Relaxed structures: Fm-3m Cu(100) on Fd-3m PrPt2(100)

5 cells of Cu(100) on 1 of PrPt2(100), with [031] along [011]; the film is strained by −2.7% and −2.7% in the plane and +3.3% along its normal. The learned potential PET-MAD placed the film on the substrate, for up to three pairs of terminations. DFT then relaxed up to 6 Å on each side of the interface, with the rest of the substrate held and the rest of the film rigid, and the same atoms of each slab alone.

The interface (Cu35Pr6Pt12), relaxed in r2SCAN+rVV10:
53
Lattice="5.4933 0 0 0 5.4933 0 0 0 38.4" pbc="T T F"
Pr 2.739 2.756 7.454
Pt 1.319 0.005 8.407
Pt 4.173 5.49 8.411
Pr 5.489 2.75 9.367
Pt 2.747 1.387 10.294
Pt 2.74 4.106 10.291
Pr 0.001 0.005 11.316
Pt 1.377 2.747 12.283
Pt 4.125 2.748 12.275
Pr 2.747 0 13.258
Pt 5.458 1.377 14.204
Pt 0.038 4.119 14.202
Pr 2.75 2.747 15.213
Pt 1.384 0.086 16.093
Pt 4.113 5.407 16.092
Pr 0.003 2.75 17.384
Pt 2.898 1.375 18
Pt 2.605 4.119 18.001
Cu 4.927 1.065 19.954
Cu 1.616 2.243 19.99
Cu 3.89 3.248 19.989
Cu 0.58 4.426 19.956
Cu 2.753 0 20.111
Cu 1.09 0.566 21.824
Cu 0.007 2.745 21.819
Cu 4.418 4.925 21.824
Cu 3.304 1.647 21.858
Cu 2.204 3.844 21.858
Cu 4.955 1.093 23.678
Cu 1.653 2.2 23.678
Cu 3.855 3.29 23.678
Cu 0.553 4.397 23.677
Cu 2.754 5.492 23.678
Cu 1.106 0.548 25.52
Cu 3.304 1.646 25.52
Cu 0.007 2.745 25.52
Cu 2.205 3.844 25.52
Cu 4.402 4.942 25.52
Cu 4.952 1.098 27.337
Cu 1.656 2.197 27.337
Cu 3.853 3.295 27.337
Cu 0.557 4.394 27.337
Cu 2.754 5.493 27.337
Cu 1.105 0.547 29.167
Cu 3.302 1.646 29.167
Cu 0.006 2.744 29.167
Cu 2.203 3.843 29.167
Cu 4.401 4.942 29.167
Cu 4.949 1.097 30.949
Cu 1.653 2.195 30.949
Cu 3.851 3.294 30.949
Cu 0.555 4.393 30.949
Cu 2.752 5.491 30.949

The strained slab of Fm-3m Cu(100) alone (Cu35), relaxed in r2SCAN+rVV10:
35
Lattice="5.4933 0 0 0 5.4933 0 0 0 24" pbc="T T F"
Cu 4.957 1.094 6.523
Cu 1.66 2.193 6.522
Cu 3.857 3.292 6.522
Cu 0.562 4.39 6.523
Cu 2.759 5.489 6.522
Cu 1.111 0.544 8.32
Cu 3.309 1.644 8.319
Cu 0.013 2.742 8.32
Cu 2.21 3.841 8.319
Cu 4.407 4.939 8.32
Cu 4.957 1.093 10.162
Cu 1.661 2.192 10.162
Cu 3.859 3.291 10.162
Cu 0.563 4.39 10.162
Cu 2.76 5.488 10.162
Cu 1.113 0.544 12.002
Cu 3.31 1.643 12.002
Cu 0.014 2.741 12.002
Cu 2.212 3.84 12.002
Cu 4.409 4.939 12.002
Cu 4.958 1.094 13.818
Cu 1.662 2.193 13.818
Cu 3.86 3.292 13.818
Cu 0.564 4.39 13.818
Cu 2.761 5.489 13.818
Cu 1.111 0.544 15.649
Cu 3.309 1.642 15.649
Cu 0.013 2.741 15.649
Cu 2.21 3.84 15.649
Cu 4.407 4.938 15.649
Cu 4.956 1.093 17.431
Cu 1.66 2.192 17.431
Cu 3.857 3.29 17.431
Cu 0.561 4.389 17.431
Cu 2.759 5.488 17.431

The interface (Cu35Pr6Pt12), relaxed in r2SCAN+rVV10:
53
Lattice="5.4933 0 0 0 5.4933 0 0 0 38.4" pbc="T T F"
Pt 4.452 5.481 7.315
Pr 0.162 2.754 7.622
Pt 2.659 4.137 8.849
Pt 2.675 1.35 8.857
Pr 0.082 0.006 9.814
Pt 1.349 2.744 10.785
Pt 4.111 2.751 10.756
Pr 2.79 5.491 11.747
Pt 0 1.373 12.746
Pt 0 4.12 12.746
Pr 2.761 2.746 13.706
Pt 4.066 5.491 14.625
Pt 1.316 0.004 14.696
Pr 0.084 2.761 15.633
Pt 2.739 1.406 16.536
Pt 2.74 4.114 16.558
Pr 0.055 0.031 17.731
Pt 4.232 2.744 18.285
Cu 3.638 0.998 20.13
Cu 0.39 2.087 20.128
Cu 2.521 3.238 20.115
Cu 4.776 4.291 20.251
Cu 1.49 5.406 20.279
Cu 5.303 0.473 22.009
Cu 2.021 1.579 21.997
Cu 4.199 2.643 22.014
Cu 0.92 3.737 22.018
Cu 3.124 4.85 22.017
Cu 0.362 2.108 23.848
Cu 4.764 4.302 23.846
Cu 1.464 5.41 23.843
Cu 3.657 1.005 23.852
Cu 2.562 3.209 23.857
Cu 5.308 0.46 25.693
Cu 2.012 1.559 25.693
Cu 4.209 2.657 25.693
Cu 0.913 3.756 25.693
Cu 3.11 4.855 25.693
Cu 3.66 1.01 27.51
Cu 0.364 2.109 27.51
Cu 2.561 3.208 27.51
Cu 4.759 4.306 27.51
Cu 1.463 5.405 27.51
Cu 5.306 0.46 29.34
Cu 2.01 1.558 29.34
Cu 4.207 2.657 29.34
Cu 0.912 3.756 29.34
Cu 3.109 4.854 29.34
Cu 3.658 1.009 31.122
Cu 0.362 2.108 31.122
Cu 2.559 3.206 31.122
Cu 4.756 4.305 31.122
Cu 1.46 5.404 31.122

The interface (Cu35Pr6Pt12), relaxed in r2SCAN+rVV10:
53
Lattice="5.4933 0 0 0 5.4933 0 0 0 38.4" pbc="T T F"
Pt 4.186 0 7.644
Pt 1.311 5.492 7.641
Pr 0.007 2.752 7.924
Pt 2.749 1.38 9.482
Pt 2.747 4.108 9.476
Pr 0 0.002 10.305
Pt 1.371 2.744 11.378
Pt 4.133 2.748 11.371
Pr 2.747 0 12.347
Pt 5.49 1.382 13.302
Pt 0 4.114 13.313
Pr 2.747 2.736 14.306
Pt 1.398 0.016 15.216
Pt 4.096 0.022 15.219
Pr 0.006 2.727 16.186
Pt 2.749 4.061 17.169
Pt 2.76 1.338 17.362
Pr 0.033 5.462 17.826
Cu 3.738 2.963 19.266
Cu 1.533 1.915 19.654
Cu 2.611 5.152 19.659
Cu 0.354 3.95 20.001
Cu 4.694 0.951 20.092
Cu 0.951 0.239 21.616
Cu 2.064 3.539 21.64
Cu 4.177 4.63 21.643
Cu 3.051 1.374 21.692
Cu 5.327 2.453 21.771
Cu 4.753 0.784 23.505
Cu 1.462 1.897 23.529
Cu 3.663 3.003 23.522
Cu 0.378 4.112 23.511
Cu 2.561 5.194 23.512
Cu 0.916 0.251 25.356
Cu 3.113 1.35 25.356
Cu 5.31 2.449 25.356
Cu 2.014 3.547 25.356
Cu 4.212 4.646 25.356
Cu 4.761 0.802 27.172
Cu 1.465 1.9 27.172
Cu 3.663 2.999 27.172
Cu 0.367 4.098 27.172
Cu 2.564 5.196 27.172
Cu 0.914 0.251 29.002
Cu 3.112 1.35 29.002
Cu 5.309 2.448 29.002
Cu 2.013 3.547 29.002
Cu 4.21 4.646 29.002
Cu 4.759 0.8 30.784
Cu 1.463 1.899 30.784
Cu 3.66 2.998 30.784
Cu 0.364 4.096 30.784
Cu 2.562 5.195 30.784
